Relaxed structures: P3121 BaZnO2(01-12) on F-43m ScNiSb(100)

1 cell of BaZnO2(01-12) on 4 of ScNiSb(100), with [2-1-10] along [001]; the film is strained by +3.5% and −0.3% in the plane and −1.5% along its normal. The learned potential PET-MAD placed the film on the substrate, for up to three pairs of terminations. DFT then relaxed up to 6 Å on each side of the interface, with the rest of the substrate held and the rest of the film rigid, and the same atoms of each slab alone.

The interface (21 Ba, 32 Ni, 42 O, 32 Sb, 32 Sc and 21 Zn atoms), relaxed in r2SCAN+rVV10:
180
Lattice="4.2891 4.2891 0 -8.5783 8.5783 0 0 0 57.6" pbc="T T F"
Ni 0.002 6.431 7.297
Ni -4.287 10.72 7.297
Sb -0.002 0.063 8.411
Sb -0.002 4.222 8.416
Sb -4.291 4.352 8.411
Sb -4.291 8.511 8.416
Sc -2.136 2.144 8.542
Sc 2.133 2.144 8.541
Sc -6.425 6.433 8.542
Sc -2.156 6.433 8.541
Ni -2.144 4.288 10.027
Ni 2.146 4.287 10.027
Ni -6.433 8.577 10.027
Ni -2.143 8.576 10.027
Sb -2.142 2.142 11.528
Sb 2.139 2.143 11.528
Sc 0 4.291 11.496
Sb -6.431 6.431 11.528
Sb -2.15 6.433 11.528
Sc -4.289 8.58 11.496
Sc 0.001 8.575 11.496
Sc -4.288 12.865 11.496
Ni 0 2.145 13.013
Ni -4.289 6.434 13.013
Ni 0 6.434 13.013
Ni -4.289 10.723 13.013
Sb 0 0 14.53
Sc -2.145 2.145 14.53
Sc 2.145 2.145 14.53
Sb -4.289 4.289 14.53
Sb 0 4.289 14.53
Sc -6.434 6.434 14.53
Sc -2.145 6.434 14.53
Sb -4.289 8.578 14.53
Ni -2.145 4.289 16.046
Ni 2.145 4.289 16.046
Ni -6.434 8.578 16.046
Ni -2.145 8.578 16.046
Sc 0 0 17.563
Sb -2.145 2.145 17.563
Sb 2.145 2.145 17.563
Sc -4.289 4.289 17.563
Sc 0 4.289 17.563
Sb -6.434 6.434 17.563
Sb -2.145 6.434 17.563
Sc -4.289 8.578 17.563
Ni 0 2.145 19.079
Ni -4.289 6.434 19.079
Ni 0 6.434 19.079
Ni -4.289 10.723 19.079
Sb 0 0 20.596
Sc -2.145 2.145 20.596
Sc 2.145 2.145 20.596
Sb -4.289 4.289 20.596
Sb 0 4.289 20.596
Sc -6.434 6.434 20.596
Sc -2.145 6.434 20.596
Sb -4.289 8.578 20.596
Ni -2.145 4.289 22.112
Ni 2.145 4.289 22.112
Ni -6.434 8.578 22.112
Ni -2.145 8.578 22.112
Sc 0 0 23.628
Sb -2.145 2.145 23.628
Sb 2.145 2.145 23.628
Sc -4.289 4.289 23.628
Sc 0 4.289 23.628
Sb -6.434 6.434 23.628
Sb -2.145 6.434 23.628
Sc -4.289 8.578 23.628
Ni 0 2.145 25.145
Ni -4.289 6.434 25.145
Ni 0 6.434 25.145
Ni -4.289 10.723 25.145
Sc -2.126 2.131 26.624
Sb 0.019 4.29 26.62
Sc -2.149 6.445 26.643
Sb -0.003 8.58 26.625
Sc -6.427 6.445 26.698
Sb -4.286 8.584 26.685
Sc -6.437 10.704 26.683
Sb -4.274 12.851 26.704
Ni -2.131 4.284 28.064
Ni 2.16 4.262 28.169
Ni -6.426 8.57 28.238
Ni -2.13 8.579 28.151
Sc -0.065 4.278 29.603
Sb -2.106 6.41 29.643
Sb 2.088 6.426 29.59
Sc 0.045 8.493 29.642
Sb -6.356 10.762 29.724
Sc -4.281 8.558 29.832
Sb -2.102 10.661 29.761
Sc 0.016 0.082 29.955
Ni -4.187 6.129 31.134
Ni -1.163 3.282 31.55
O -4.394 8.511 31.769
O -0.145 0.237 31.892
Zn 0.709 1.964 32.177
Zn -2.971 4.316 32.655
Ba 1.362 5.187 32.932
Ba -1.901 8.063 32.941
Ba -4.544 10.799 32.904
O -3.569 6.076 33.017
O -1.002 4.215 33.086
Zn -5.098 7.36 33.14
O 1.511 2.346 33.913
O -2.164 10.63 33.968
O 0.416 7.559 34.18
O -4.21 8.326 34.776
Ba -0.964 3.11 35.457
O 1.742 5.174 35.505
Zn -3.218 9.808 35.469
Zn 2.257 3.315 35.578
Ba -3.92 5.751 35.603
Ba -6.707 8.704 35.627
O -4.499 11.346 35.742
Zn 0.212 6.488 35.785
O -1.323 5.553 36.507
O -1.991 9.949 36.905
O 1.146 2.535 37.061
O 0.974 7.499 37.408
Zn -2.347 4.738 38.094
O -6.058 8.625 38.232
Ba 1.235 4.951 38.328
Zn -5.49 6.791 38.335
Ba -4.435 10.751 38.31
Ba -1.529 7.86 38.36
O -3.647 6.244 38.453
Zn 1.014 1.359 38.571
O 3.758 4.705 39.246
O -1.143 4.867 39.587
O -2.3 10.27 39.816
O 1.817 2.367 40.163
Zn 2.786 3.895 40.85
O -0.925 7.781 40.988
Ba -0.685 2.728 41.115
Ba -3.592 5.619 41.065
Zn -0.358 5.948 41.091
Ba -6.5 8.397 41.084
O 1.485 5.401 41.208
Zn -2.431 9.094 41.326
O -3.977 8.151 42.001
O 3.99 4.024 42.342
O -1.457 5.138 42.572
O -1.629 10.101 42.919
Zn -4.949 7.341 43.605
O -0.082 2.649 43.743
Zn 0.486 0.815 43.846
Ba 1.54 4.776 43.821
Ba -1.368 7.553 43.839
Ba -4.131 10.463 43.871
O -6.25 8.846 43.964
Zn -1.588 3.962 44.081
O 1.156 7.308 44.757
O -3.745 7.47 45.098
O 3.7 4.312 45.306
O -0.794 4.968 45.641
Ba -3.352 5.31 46.417
Zn 0.166 6.464 46.38
O -3.522 10.413 46.498
Ba -0.493 2.365 46.578
O -1.162 7.969 46.638
Ba -6.239 8.334 46.625
Zn -2.988 8.589 46.615
Zn -5.031 11.711 46.812
O 1.937 2.28 47.311
O 1.167 6.543 48.021
O -3.973 7.823 48.225
O -4.231 12.757 48.395
Zn -2.066 3.591 49.034
O -2.833 5.264 49.037
O -0.387 2.91 49.243
Zn -4.498 6.347 49.244
Ba -1.218 7.375 49.194
Zn 0.917 1.324 49.292
Ba 1.832 4.252 49.452
Ba -4.002 10.232 49.462
O -1.582 9.699 49.904
O -6.293 10.529 50.325

The strained slab of P3121 BaZnO2(01-12) alone (21 Ba, 42 O and 21 Zn atoms), relaxed in r2SCAN+rVV10:
84
Lattice="4.2891 4.2891 0 -8.5783 8.5783 0 0 0 32" pbc="T T F"
O -4.331 8.604 6.769
O 3.414 4.727 7.159
Ba -4.603 10.892 7.642
Ba -2.025 8.129 7.672
Zn 0.083 1.803 7.825
O -3.385 5.912 7.828
Zn -4.959 7.225 7.795
Ba 1.102 5.101 7.893
O -0.998 3.468 8.034
Zn -2.667 4.248 8.018
O -2.102 10.641 8.685
O 1.55 2.323 8.864
O 0.294 7.478 9.05
O -3.986 8.231 9.763
Zn -3.139 9.842 10.281
O 1.7 5.146 10.442
Zn 2.315 3.315 10.474
Ba -3.901 5.792 10.504
Ba -6.514 8.645 10.472
O -4.435 11.352 10.595
Ba -0.958 2.971 10.654
Zn 0.195 6.482 10.703
O -1.307 5.517 11.421
O -1.942 10.014 11.771
O 1.192 2.534 11.968
O 1.02 7.498 12.316
Zn -2.3 4.737 13.002
O -6.011 8.624 13.14
Ba 1.281 4.95 13.236
Zn -5.444 6.79 13.243
Ba -4.389 10.75 13.217
Ba -1.482 7.859 13.268
O -3.601 6.243 13.361
Zn 1.061 1.358 13.478
O 3.805 4.704 14.153
O -1.096 4.866 14.494
O -2.254 10.269 14.724
O 1.863 2.366 15.071
Zn 2.832 3.894 15.758
O -0.879 7.78 15.896
Ba -0.639 2.727 16.023
Ba -3.546 5.618 15.973
Zn -0.311 5.947 15.998
Ba -6.454 8.396 15.991
O 1.531 5.399 16.116
Zn -2.385 9.093 16.234
O -3.93 8.15 16.909
O -4.542 12.601 17.25
O -1.41 5.137 17.479
O -1.582 10.101 17.827
Zn -4.903 7.34 18.513
O -0.035 2.648 18.651
Ba 1.587 4.774 18.728
Ba -1.321 7.552 18.747
Zn 0.532 0.814 18.754
Ba -4.085 10.462 18.779
O -6.204 8.845 18.872
Zn -1.542 3.961 18.989
O 1.202 7.306 19.665
O -3.699 7.469 20.005
O 3.747 4.311 20.214
O -0.748 4.967 20.548
Ba -3.306 5.309 21.325
Zn 0.213 6.463 21.288
O -3.476 10.412 21.406
Ba -0.446 2.364 21.485
O -1.116 7.968 21.546
Ba -6.193 8.332 21.533
Zn -2.942 8.588 21.523
Zn -4.985 11.71 21.72
O 1.984 2.279 22.219
O 1.213 6.542 22.928
O -3.926 7.822 23.132
O -4.185 12.756 23.302
Zn -2.019 3.591 23.942
O -2.787 5.263 23.945
Ba -1.171 7.374 24.102
Zn 0.963 1.323 24.2
O -0.341 2.909 24.151
Zn -4.451 6.346 24.151
Ba 1.879 4.251 24.36
Ba -3.955 10.231 24.369
O -1.536 9.698 24.812
O -6.247 10.528 25.233
